Relaxed structures: amorphous SiO2/HfO2 with an oxide layer of 75% Ti and 25% Cs

Each slab has the added oxide between SiO2 below and HfO2 above. Learned potentials melted, quenched and relaxed it. DFT then relaxed only its middle, for up to 12 steps.

A slab (Cs2Hf24O109Si24Ti6), relaxed in r2SCAN:
165
Lattice="10.5 0 0 0 10.5 0 0 0 29" pbc="T T F"
O 5.003 0.852 5.141
O 7.592 0.254 5.151
O 8.409 8.034 5.156
O 2.281 0.068 5.427
O 10.147 10.115 5.377
O 7.334 5.437 5.528
O 4.732 4.597 5.591
O 6.743 2.852 5.696
Si 8.635 9.6 5.678
Si 6.46 1.243 5.811
Si 3.574 0.929 5.939
O 3.147 2.494 5.894
O 2.041 4.934 5.864
O 9.927 5.965 5.961
Si 8.407 6.592 5.986
Si 6.264 4.363 6.146
Si 3.355 4.049 6.279
Si 0.918 10.482 6.325
Si 0.693 5.272 6.732
O 0.814 1.424 7.048
O 8.428 9.501 7.287
O 3.861 0.274 7.415
O 6.341 0.931 7.404
O 0.218 3.897 7.397
O 7.872 6.981 7.479
O 0.94 9.397 7.529
O 5.873 8.886 7.594
O 6.105 4.55 7.778
O 3.555 4.084 7.905
O 1.153 6.205 7.96
Si 7.405 8.448 7.983
Si 0.314 2.493 8.138
Si 5.293 10.36 8.056
O 9.287 2.164 8.531
Si 4.897 4.13 8.818
Si 0.988 9.596 9.152
Si 1.064 6.607 9.5
O 10.013 10.214 9.457
O 1.012 2.727 9.595
O 4.884 2.717 9.573
O 7.704 8.123 9.6
Si 9.066 1.011 9.673
O 1.473 8.163 9.732
O 5.19 10.422 9.667
O 7.562 0.558 9.796
O 9.975 6.62 9.804
O 1.964 0.14 9.922
O 4.678 5.329 9.92
O 2.042 5.609 10.341
Si 8.806 7.417 10.603
Si 6.306 0.39 10.773
O 9.444 1.782 11.041
Si 4.506 2.426 11.137
Si 0.295 2.664 11.078
Si 3.49 5.322 11.066
Si 2.163 0.507 11.511
O 9.338 8.615 11.542
O 3.639 1.15 11.576
O 5.971 1.806 11.577
O 10.393 4.12 11.647
O 3.76 3.783 11.692
O 8.47 6.177 11.67
O 6.605 9.779 11.864
O 1.306 1.83 12.009
O 3.572 6.394 12.254
O 1.818 9.73 12.43
Si 9.291 4.967 12.48
O 6.263 7.271 12.68
O 4.284 9.039 12.798
O 1.069 7.479 12.911
Si 5.863 8.811 12.937
O 7.95 4.186 12.951
Ti 10.399 8.881 12.972
Ti 2.839 7.906 13.09
Ti 6.821 5.673 13.393
O 10.078 0.165 13.632
O 10.053 5.497 13.816
O 5.611 4.886 14.373
O 6.426 9.288 14.378
O 9.503 8.313 14.527
Cs 6.896 1.853 14.555
O 7.697 6.191 14.944
O 2.935 7.752 14.943
Cs 1.742 3.23 15.023
Ti 10.047 10.312 15.358
Ti 9.739 6.314 15.451
O 1.15 9.518 15.818
Hf 7.273 8.56 15.98
Si 1.917 8.149 16.14
O 5.577 7.186 16.235
Hf 6.25 5.306 16.317
O 8.392 10.231 16.34
O 10.344 1.288 16.381
O 0.793 6.972 16.361
O 9.669 4.689 16.486
O 5.246 3.637 16.716
O 8.718 7.358 16.76
O 2.795 8.503 17.552
O 6.166 9.096 17.642
O 2.854 2.36 17.945
O 7.687 5.299 17.941
O 2.742 5.471 17.901
O 8.049 2.372 17.95
Hf 4.7 7.675 18.025
Hf 9.414 0.762 18.091
Ti 9.259 4.01 18.179
O 5.223 5.748 18.206
Hf 4.025 3.936 18.255
Hf 9.466 7.281 18.588
O 8.834 9.249 18.63
O 10.45 2.649 18.799
O 0.731 0.18 18.944
O 10.369 5.387 18.973
O 0.687 7.751 19.422
O 5.873 0.53 19.488
Hf 1.76 2.005 19.49
Hf 1.768 5.864 19.535
Hf 2.031 9.246 19.516
Hf 6.901 2.194 19.646
Hf 7.002 9.404 19.555
O 5.557 3.755 19.675
Hf 6.686 5.597 19.687
O 5.823 7.652 19.697
O 2.691 3.971 20.044
O 3.148 7.464 19.971
O 3.002 0.423 20.092
O 8.359 0.677 20.07
O 8.181 4.017 20.061
O 8.226 7.174 20.079
O 1.838 2.212 21.701
O 7.086 2.215 21.712
O 1.835 5.716 21.705
O 7.082 5.718 21.718
O 1.833 9.207 21.701
O 7.081 9.211 21.714
O 4.367 2.211 21.902
O 9.614 2.213 21.906
O 4.365 5.712 21.899
O 9.611 5.713 21.906
O 4.362 9.209 21.907
O 9.61 9.209 21.91
Hf 3.253 0.46 22.184
Hf 8.501 0.461 22.196
Hf 3.251 3.961 22.184
Hf 8.499 3.962 22.199
Hf 3.248 7.459 22.187
Hf 8.495 7.461 22.2
Hf 0.591 2.209 23.289
Hf 5.836 2.21 23.296
Hf 0.586 5.71 23.292
Hf 5.83 5.71 23.299
Hf 0.59 9.207 23.291
Hf 5.835 9.209 23.299
O 1.884 0.458 23.655
O 4.689 0.462 23.718
O 7.131 0.463 23.667
O 9.944 0.461 23.718
O 1.884 3.957 23.658
O 4.688 3.963 23.715
O 7.131 3.958 23.673
O 9.943 3.963 23.72
O 1.884 7.463 23.665
O 4.688 7.457 23.718
O 7.131 7.465 23.678
O 9.942 7.458 23.723

A slab (Cs2Hf24O109Si24Ti6), relaxed in r2SCAN:
165
Lattice="10.5 0 0 0 10.5 0 0 0 29" pbc="T T F"
O 1.678 7.81 5.022
O 2.26 10.498 5.255
O 1.025 2.388 5.464
O 1.518 5.007 5.52
O 9.948 6.637 5.487
O 4.038 8.484 5.674
O 7.526 5.428 5.793
Si 1.042 6.544 5.803
Si 2.509 8.99 5.78
Si 2.102 1.363 6.13
O 3.497 2.172 6.12
O 5.747 3.474 6.194
Si 0.705 3.779 6.239
O 9.637 4.157 6.213
O 5.216 6.1 6.154
O 5.687 0.768 6.28
Si 9.001 5.64 6.341
Si 6.244 4.941 6.64
Si 4.978 2.168 6.734
Si 4.938 7.596 6.682
O 6.199 8.6 6.954
O 2.074 9.091 7.332
O 1.365 6.654 7.402
Si 6.011 10.142 7.421
O 1.629 1.094 7.678
O 0.963 3.523 7.841
O 8.922 6.267 7.833
O 7.383 0.137 8.089
O 9.574 1.588 8.138
O 4.189 7.248 8.05
O 6.573 4.87 8.247
Si 1.471 7.997 8.328
O 4.911 2.234 8.377
O 4.709 10.22 8.447
Si 0.591 2.062 8.482
O 10.448 8.305 8.755
Si 8.236 1.189 8.957
O 7.373 2.555 9.01
Si 9.549 6.996 9.123
Si 4.6 1.021 9.449
Si 7.035 4.016 9.571
Si 3.796 7.07 9.567
O 2.361 7.81 9.664
O 3.676 5.505 9.878
O 10.492 5.911 9.894
O 0.787 1.845 10.037
O 3.198 0.914 10.215
O 8.452 7.458 10.228
O 8.444 4.382 10.328
O 8.319 0.66 10.495
O 4.924 7.622 10.555
O 5.697 1.142 10.655
O 5.815 4.151 10.675
Si 1.78 0.986 10.982
Si 9.815 4.956 11.024
Si 4.337 4.711 11.116
O 6.576 9.341 11.263
O 1.222 10.009 11.297
Si 6.959 0.384 11.361
O 3.228 3.577 11.42
O 0.465 3.992 11.585
Si 5.77 8.089 11.838
Si 8.553 7.302 11.858
O 9.281 5.899 12.237
Si 1.837 3.468 12.301
O 1.776 1.833 12.361
O 7.009 7.164 12.379
O 4.395 5.607 12.483
O 1.876 7.48 12.568
O 9.436 8.469 12.567
Ti 0.766 8.916 12.666
O 7.128 0.698 12.933
O 4.731 8.287 13.068
Ti 3.43 6.975 13.345
O 2.053 4.195 13.708
O 9.865 0.833 14.003
Cs 4.902 2.477 14.154
O 1.317 9.741 14.157
Ti 8.137 0.591 14.505
Si 0.742 0.611 14.905
O 1.912 1.703 15.066
O 3.158 6.99 15.091
O 7.648 2.116 15.163
Cs 6.872 7.103 15.426
O 10.246 3.26 15.585
Hf 1.796 3.656 15.671
O 7.604 10.029 16.01
O 3.67 4.261 16.293
O 0.134 0.307 16.362
Ti 8.745 3.031 16.4
O 0.982 5.447 16.421
O 7.801 4.575 16.463
Ti 2.049 7.019 16.621
O 0.809 8.227 16.818
O 8.573 1.379 17.785
O 1.735 3.148 17.754
O 3.216 8.153 17.835
Ti 7.495 10.312 17.842
O 5.74 0.774 17.989
O 5.945 3.53 18.084
Hf 4.235 4.646 18.129
O 5.822 6.062 18.107
Hf 0.48 9.894 18.052
O 2.392 0.31 18.196
O 9.337 3.643 18.194
O 2.396 5.875 18.288
O 9.354 6.159 18.268
Hf 7.558 4.865 18.445
O 6.165 8.86 18.443
Hf 0.532 4.777 18.465
O 8.973 9.162 18.516
Hf 4.237 9.887 18.566
Hf 2.154 2.026 19.4
O 3.882 3.157 19.449
O 0.806 8.47 19.531
Hf 5.834 2.133 19.56
Hf 9.204 2.165 19.655
Hf 5.728 7.336 19.689
Hf 2.489 7.353 19.697
Hf 9.495 7.501 19.682
O 0.342 0.737 19.763
O 0.571 3.234 19.931
O 7.546 3.375 19.914
O 7.522 0.807 20.025
O 4.154 5.998 20.046
O 7.58 6.477 20.049
O 4.144 0.772 20.055
O 0.605 6.08 20.096
O 4.098 8.553 20.097
O 2.322 4.358 21.687
O 5.825 4.358 21.689
O 9.325 4.36 21.69
O 2.324 9.608 21.676
O 5.822 9.611 21.677
O 9.325 9.614 21.675
O 2.323 1.635 21.871
O 5.824 1.635 21.874
O 9.324 1.639 21.872
O 2.324 6.882 21.882
O 5.825 6.883 21.88
O 9.325 6.885 21.87
Hf 0.573 0.52 22.158
Hf 4.072 0.519 22.157
Hf 7.574 0.521 22.157
Hf 0.573 5.768 22.171
Hf 4.074 5.768 22.172
Hf 7.575 5.768 22.172
Hf 2.324 3.101 23.267
Hf 5.824 3.1 23.269
Hf 9.324 3.101 23.27
Hf 2.324 8.357 23.263
Hf 5.825 8.357 23.263
Hf 9.325 8.355 23.257
O 0.575 4.394 23.643
O 4.073 4.394 23.641
O 7.573 4.394 23.645
O 0.573 9.646 23.629
O 4.072 9.648 23.63
O 7.571 9.647 23.626
O 0.574 1.951 23.689
O 4.072 1.952 23.687
O 7.574 1.952 23.691
O 0.569 7.207 23.692
O 4.074 7.207 23.695
O 7.578 7.208 23.692

A slab (Cs2Hf24O109Si24Ti6), relaxed in r2SCAN:
165
Lattice="10.5 0 0 0 10.5 0 0 0 30" pbc="T T F"
O 5.72 2.302 5.547
O 0.426 2.668 5.482
O 3.056 2.138 5.604
O 8.345 2.953 5.635
O 6.562 4.777 6.113
Si 6.883 3.196 6.242
Si 9.728 3.36 6.343
Si 4.426 1.811 6.395
Si 1.737 2.535 6.438
O 4.343 6.039 6.437
O 10.031 4.957 6.468
O 3.531 8.483 6.516
O 1.696 6.511 6.616
O 4.562 0.267 6.772
Si 3.181 6.99 7.017
O 1.871 3.975 7.207
Si 5.746 5.693 7.162
Si 0.891 5.282 7.308
O 1.403 1.349 7.514
O 6.633 6.939 7.65
Si 4.098 9.515 7.638
O 4.299 2.592 7.818
O 6.863 2.815 7.837
O 9.836 2.84 7.897
O 9.449 0.381 8.372
Si 0.095 1.511 8.47
O 5.412 4.876 8.523
O 5.341 8.984 8.527
Si 5.512 3.273 8.637
O 3.284 7.019 8.652
O 7.892 8.933 8.699
O 0.522 5.616 8.846
O 2.936 9.624 8.79
Si 6.588 8.017 8.854
Si 8.367 10.274 9.391
O 7.269 0.914 9.563
Si 2.958 8.211 9.728
O 0.539 1.82 9.978
O 5.489 2.621 10.138
Si 0.442 6.506 10.198
O 9.849 7.716 10.275
O 1.719 7.484 10.469
O 6.38 7.803 10.456
Si 6.295 1.332 10.768
O 8.801 9.896 10.911
O 3.923 8.443 10.991
O 5.507 10.456 11.144
Si 10.059 8.965 11.329
O 0.794 10.084 11.295
O 0.154 5.434 11.361
Si 5.45 8.824 11.378
Si 0.592 1.212 11.466
O 7.067 1.833 12.089
O 8.6 3.921 12.226
O 9.719 1.5 12.262
O 1.806 1.929 12.277
Si 9.881 4.833 12.656
Si 8.448 2.372 12.751
O 10.14 8.385 12.812
O 5.731 8.499 12.915
O 0.323 3.802 13.448
Si 1.721 2.982 13.557
O 9.356 6.033 13.613
O 2.848 4.099 13.769
O 1.37 6.582 13.903
Cs 2.634 9.706 13.86
Si 10.398 7.257 13.972
Cs 6.118 4.682 14.282
O 8.303 2.343 14.353
Ti 6.328 8.734 14.678
O 1.659 1.979 14.845
O 7.412 10.175 14.761
Ti 2.384 5.504 15.101
O 3.963 6.301 15.245
O 10.247 8.046 15.345
O 7.288 7.397 15.372
Ti 7.846 1.138 15.705
O 4.894 8.977 15.716
O 3.896 2.308 16.133
Si 2.28 2.514 16.28
O 1.978 4.103 16.376
O 6.327 1.622 16.538
O 1.904 6.703 16.581
Hf 3.853 7.61 16.816
O 9.012 0.76 16.991
O 2.301 9.182 17.143
Si 5.113 2.481 17.189
Ti 7.821 7.192 17.176
Hf 0.542 8.127 17.174
O 9.035 5.884 17.335
O 5.584 3.999 17.357
O 5.685 6.805 17.418
O 1.771 1.56 17.472
O 8.963 8.559 17.654
O 4.61 1.815 18.629
Hf 2.215 0.109 18.775
O 3.445 7.05 18.764
Hf 8.848 10.463 18.824
Hf 5.712 5.373 18.875
O 0.546 6.977 18.852
O 0.399 9.639 18.866
O 7.481 6.651 19.016
O 7.574 4.26 19.084
O 0.312 4.402 19.145
O 7.021 9.409 19.062
O 4.068 9.756 19.109
O 7.263 1.31 19.228
O 3.789 4.479 19.165
Ti 9.091 5.436 19.264
Hf 2.061 5.569 19.391
Ti 5.682 0.267 19.637
O 9.689 1.496 19.924
O 2.189 1.706 20.152
Hf 3.885 2.884 20.447
Hf 0.412 2.881 20.501
Hf 7.366 2.857 20.515
O 5.496 6.88 20.483
Hf 7.293 7.995 20.52
Hf 3.845 8.118 20.481
Hf 0.359 8.168 20.51
O 9.224 6.737 20.642
O 9.066 9.325 20.842
O 2.089 9.419 20.841
O 5.699 4.065 20.853
O 2.093 6.86 20.896
O 5.484 1.521 20.958
O 9.112 3.971 21.008
O 2.141 4.128 21
O 5.613 9.369 21.043
O 0.363 2.964 22.625
O 3.865 2.964 22.622
O 7.373 2.962 22.626
O 0.363 8.215 22.615
O 3.864 8.216 22.616
O 7.368 8.211 22.617
O 0.363 0.242 22.809
O 3.867 0.242 22.811
O 7.366 0.239 22.807
O 0.361 5.489 22.817
O 3.863 5.488 22.819
O 7.366 5.488 22.818
Hf 2.111 4.375 23.108
Hf 5.614 4.376 23.109
Hf 9.113 4.371 23.112
Hf 2.113 9.628 23.095
Hf 5.615 9.625 23.099
Hf 9.114 9.621 23.095
Hf 0.363 1.707 24.205
Hf 3.866 1.711 24.204
Hf 7.367 1.704 24.204
Hf 0.362 6.963 24.201
Hf 3.861 6.964 24.202
Hf 7.364 6.961 24.204
O 2.114 0.56 24.624
O 5.618 0.56 24.627
O 9.112 0.555 24.625
O 2.115 3.001 24.579
O 5.613 3.002 24.579
O 9.115 2.999 24.587
O 2.111 5.814 24.632
O 5.613 5.816 24.631
O 9.111 5.812 24.635
O 2.11 8.255 24.568
O 5.61 8.256 24.574
O 9.114 8.254 24.573

A slab (Cs2Hf24O109Si24Ti6), relaxed in r2SCAN:
165
Lattice="10.5 0 0 0 10.5 0 0 0 29" pbc="T T F"
O 8.34 2.939 5.015
O 9.342 5.638 5.254
O 2.795 9.296 5.445
O 4.373 0.968 5.603
O 0.444 3.66 5.613
O 0.24 7.899 5.579
Si 9.357 4.074 5.701
O 2.63 5.498 5.72
O 7.881 7.636 5.976
O 5.598 9.187 6.025
O 5.832 3.13 6.144
Si 9.432 7.019 6.122
O 2.979 3.093 6.22
Si 4.148 9.952 6.151
Si 1.805 4.212 6.345
O 5.072 6.774 6.313
Si 1.552 8.604 6.318
Si 7.42 2.819 6.423
Si 4.413 2.364 6.452
Si 6.339 7.835 6.59
Si 3.541 6.37 6.768
O 8.438 3.956 7.099
O 2.469 7.542 7.183
O 0.802 9.751 7.182
O 7.462 1.465 7.357
O 9.897 6.681 7.662
O 3.784 10.035 7.743
O 1.189 4.68 7.802
O 4.423 2.023 8.04
O 3.766 5.393 8.043
O 6.7 7.83 8.167
Si 0.62 0.262 8.421
O 9.77 1.144 8.408
O 1.883 1.278 8.421
Si 3.447 0.871 8.605
Si 0.252 5.694 8.663
Si 8.202 1.289 8.811
O 7.856 2.732 9.447
Si 4.468 5.133 9.518
O 9.57 5.105 9.617
O 1.141 6.588 9.685
Si 6.424 7.592 9.747
O 7.633 0.18 9.828
O 5.519 6.289 9.78
O 5.306 3.749 9.864
O 0.551 10.045 9.883
O 3.784 0.281 10.086
O 7.85 7.156 10.437
Si 6.764 3.313 10.488
O 3.259 5.36 10.547
O 3.074 8.118 10.469
O 5.586 8.795 10.485
Si 8.597 5.711 10.771
Si 2.337 6.692 10.769
Si 4.075 9.347 10.853
O 7.431 4.63 11.088
Si 7.703 0.714 11.389
Si 0.154 10.411 11.407
O 9.357 0.966 11.587
O 6.771 2.053 11.572
O 9.448 5.839 12.139
O 10.13 9.07 12.136
O 1.412 0.495 12.222
O 1.93 6.596 12.336
O 3.788 9.752 12.409
O 7.293 10.064 12.427
Si 2.666 0.115 13.233
O 2.519 4.101 13.17
Ti 8.742 9.279 13.28
Si 2.671 5.716 13.502
O 4.276 5.992 13.492
O 3.258 1.554 13.674
O 7.057 5.608 13.72
Ti 8.756 6 13.827
Si 3.214 3.073 14.25
O 8.853 7.776 14.261
Cs 10.303 2.373 14.469
O 4.765 3.494 14.52
O 2.103 9.864 14.544
Ti 5.495 5.196 14.621
O 9.006 10.298 14.727
O 2.032 6.003 14.973
O 9.366 5.09 15.231
O 2.316 3.24 15.575
O 3.972 8.351 15.83
O 7.029 8.524 15.838
Cs 6.258 1.348 16.001
O 5.038 6.072 16.076
Ti 2.314 8.829 16.101
Ti 8.811 9.002 16.086
O 0.199 8.576 16.412
O 6.872 4.338 16.465
Hf 2.037 4.949 16.734
Ti 5.556 7.937 16.822
Hf 8.659 4.984 17.107
O 0.271 4.244 17.317
O 3.693 4.221 17.621
O 2.505 9.765 17.639
O 8.569 9.894 17.59
O 7.064 6.662 17.652
O 1.956 6.872 17.703
O 5.379 9.581 17.661
Hf 5.598 5.067 17.97
O 8.71 3.207 18.146
O 9.46 6.667 18.125
O 4.671 6.916 18.342
Hf 0.381 8.121 18.414
O 5.607 3.118 18.86
O 0.298 10.178 18.965
Hf 0.223 3.424 19.229
O 1.796 1.972 19.302
O 1.889 4.641 19.383
O 7.052 0.976 19.522
Hf 3.519 3.218 19.462
O 7.094 5.051 19.514
Hf 3.105 6.744 19.536
Hf 5.564 10.031 19.513
Hf 7.97 6.924 19.553
Hf 8.794 10.301 19.552
Hf 2.22 10.376 19.573
Hf 7.497 3.008 19.705
O 7.092 8.74 19.73
O 1.762 8.292 19.869
O 4.14 1.125 19.975
O 9.489 1.706 20.101
O 9.616 4.784 20.142
O 4.298 5.036 20.128
O 9.515 8.337 20.061
O 4.216 8.644 20.144
O 2.993 3.207 21.722
O 8.245 3.206 21.712
O 2.995 6.706 21.723
O 8.246 6.706 21.712
O 2.993 10.208 21.723
O 8.244 10.208 21.713
O 0.272 3.204 21.913
O 5.519 3.202 21.917
O 0.273 6.704 21.91
O 5.52 6.701 21.916
O 0.271 10.202 21.914
O 5.519 10.202 21.917
Hf 4.406 1.453 22.209
Hf 9.659 1.453 22.197
Hf 4.406 4.952 22.209
Hf 9.658 4.953 22.197
Hf 4.408 8.452 22.208
Hf 9.659 8.452 22.197
Hf 1.741 3.202 23.305
Hf 6.996 3.201 23.299
Hf 1.741 6.702 23.304
Hf 6.995 6.701 23.298
Hf 1.742 10.201 23.305
Hf 6.995 10.201 23.299
O 0.595 1.452 23.725
O 3.036 1.456 23.682
O 5.849 1.451 23.73
O 8.289 1.455 23.669
O 0.594 4.953 23.727
O 3.036 4.952 23.68
O 5.848 4.952 23.73
O 8.288 4.954 23.668
O 0.594 8.451 23.727
O 3.036 8.455 23.679
O 5.848 8.451 23.73
O 8.288 8.454 23.667

A slab (Cs2Hf24O109Si24Ti6), relaxed in r2SCAN:
165
Lattice="10.5 0 0 0 10.5 0 0 0 29" pbc="T T F"
O 6.88 1.986 5.178
O 9.453 3.037 5.167
O 0.9 5.006 5.271
O 8.8 5.603 5.392
O 7.811 8.13 5.413
O 8.746 0.333 5.551
O 3.539 5.602 5.569
O 6.226 5.941 5.671
O 4.389 0.881 5.83
Si 8.409 1.913 5.754
Si 9.922 4.499 5.787
O 1.839 7.519 5.782
O 4.967 3.49 5.877
Si 2.026 5.938 6.035
Si 7.684 6.596 6.014
Si 5.539 1.998 6.101
O 10.185 8.838 6.1
O 2.057 10.131 6.082
Si 4.941 5.082 6.187
Si 8.664 9.329 6.161
Si 1.22 8.806 6.524
Si 3.386 0.126 6.872
O 8.416 2.32 7.325
O 10.035 4.465 7.416
O 5.978 1.661 7.646
O 1.813 5.718 7.636
O 7.998 6.759 7.629
O 3.985 9.291 7.557
O 8.048 9.364 7.681
O 4.933 5.23 7.791
O 3.024 1.074 8.115
O 1.264 8.725 8.146
O 1.68 3.224 8.213
Si 0.859 4.606 8.33
O 5.887 7.891 8.34
Si 7.259 2.281 8.44
Si 7.469 8.053 8.481
Si 4.512 8.521 8.858
Si 2.84 2.372 9.014
O 6.763 3.717 9.035
Si 5.28 4.381 9.101
O 4.171 3.24 9.16
O 10.389 0.369 9.447
Si 0.737 9.437 9.504
O 7.857 1.428 9.655
O 3.747 7.383 9.738
O 0.283 4.788 9.804
O 4.564 9.826 9.925
O 7.789 7.979 10.062
O 10.293 8.341 10.175
Si 9.181 0.906 10.431
O 5.169 5.311 10.422
O 2.012 9.647 10.436
O 2.809 1.604 10.455
Si 3.319 0.05 10.718
O 2.535 5.297 10.792
Si 3.86 6.205 10.866
Si 8.962 8.536 11.073
Si 1.01 4.965 11.246
O 8.667 10.129 11.267
O 9.533 2.068 11.512
O 0.141 6.059 11.989
O 1.036 3.598 12.1
O 3.595 10.482 12.306
O 4.056 6.578 12.423
O 9.1 7.92 12.507
Cs 7.601 5.337 12.639
Si 0.066 2.477 12.743
O 0.932 1.162 13.064
O 1.254 8.827 13.248
Ti 0.317 7.258 13.42
Ti 2.139 10.371 13.438
Cs 6.959 0.681 13.471
Si 3.409 6.237 13.93
O 1.81 6.266 13.926
O 9.749 3.038 14.046
O 7.103 7.865 14.266
O 3.917 4.803 14.526
O 9.671 7.08 14.845
O 4.025 7.382 14.877
O 2.947 0.369 14.961
O 9.137 9.682 15.042
Si 8.499 8.177 15.074
O 5.074 2.236 15.567
Hf 5.733 7.718 15.744
O 5.46 9.736 15.675
Ti 4.367 0.589 16.008
O 0.37 1.521 15.983
Ti 9.708 3.043 15.987
Hf 4.64 4.035 16.209
O 6.028 5.597 16.299
O 1.18 9.19 16.291
O 8.82 4.775 16.427
Ti 10.317 10.332 16.369
O 8.244 2.188 16.474
O 7.795 8.051 16.569
Ti 7.527 5.24 17.529
O 3.533 0.689 17.657
O 3.34 3.632 17.742
O 0.333 3.286 17.77
O 5.95 3.563 17.845
O 5.53 7.884 17.802
O 8.871 10.319 17.762
O 0.125 7.416 17.962
O 0.916 0.188 18.244
O 6.197 0.269 18.167
Hf 1.716 8.529 18.163
Hf 1.926 1.985 18.284
Hf 7.308 1.998 18.284
Hf 7.267 8.951 18.345
O 2.936 6.95 18.352
O 7.921 6.652 18.717
O 8.114 3.986 18.837
Hf 4.557 0.237 19.522
Hf 4.623 3.598 19.476
Hf 4.476 7.39 19.452
O 3.314 9.197 19.489
Hf 9.878 0.059 19.579
O 8.706 1.739 19.65
Hf 9.91 3.591 19.56
Hf 9.684 7.162 19.595
O 3.311 1.984 19.788
O 5.232 5.478 19.886
O 8.57 8.957 19.865
O 0.702 2.001 20.022
O 5.888 2.059 19.989
O 0.189 5.398 20.035
O 0.619 8.835 20.038
O 5.842 9.008 20.048
O 4.622 0.205 21.696
O 9.871 0.202 21.692
O 4.62 3.702 21.697
O 9.87 3.698 21.688
O 4.62 7.203 21.695
O 9.868 7.201 21.689
O 1.901 0.201 21.887
O 7.151 0.207 21.891
O 1.901 3.704 21.884
O 7.149 3.705 21.89
O 1.9 7.202 21.888
O 7.15 7.206 21.896
Hf 0.786 1.952 22.169
Hf 6.035 1.955 22.18
Hf 0.788 5.451 22.17
Hf 6.038 5.455 22.18
Hf 0.788 8.952 22.172
Hf 6.038 8.956 22.178
Hf 3.373 0.202 23.279
Hf 8.625 0.204 23.279
Hf 3.371 3.702 23.279
Hf 8.626 3.702 23.277
Hf 3.374 7.201 23.28
Hf 8.628 7.202 23.28
O 9.923 1.953 23.649
O 9.924 5.45 23.645
O 9.924 8.947 23.648
O 2.228 1.955 23.695
O 4.671 1.952 23.656
O 7.48 1.956 23.704
O 2.229 5.452 23.701
O 4.672 5.454 23.655
O 7.482 5.453 23.706
O 2.229 8.953 23.702
O 4.672 8.952 23.652
O 7.482 8.958 23.706
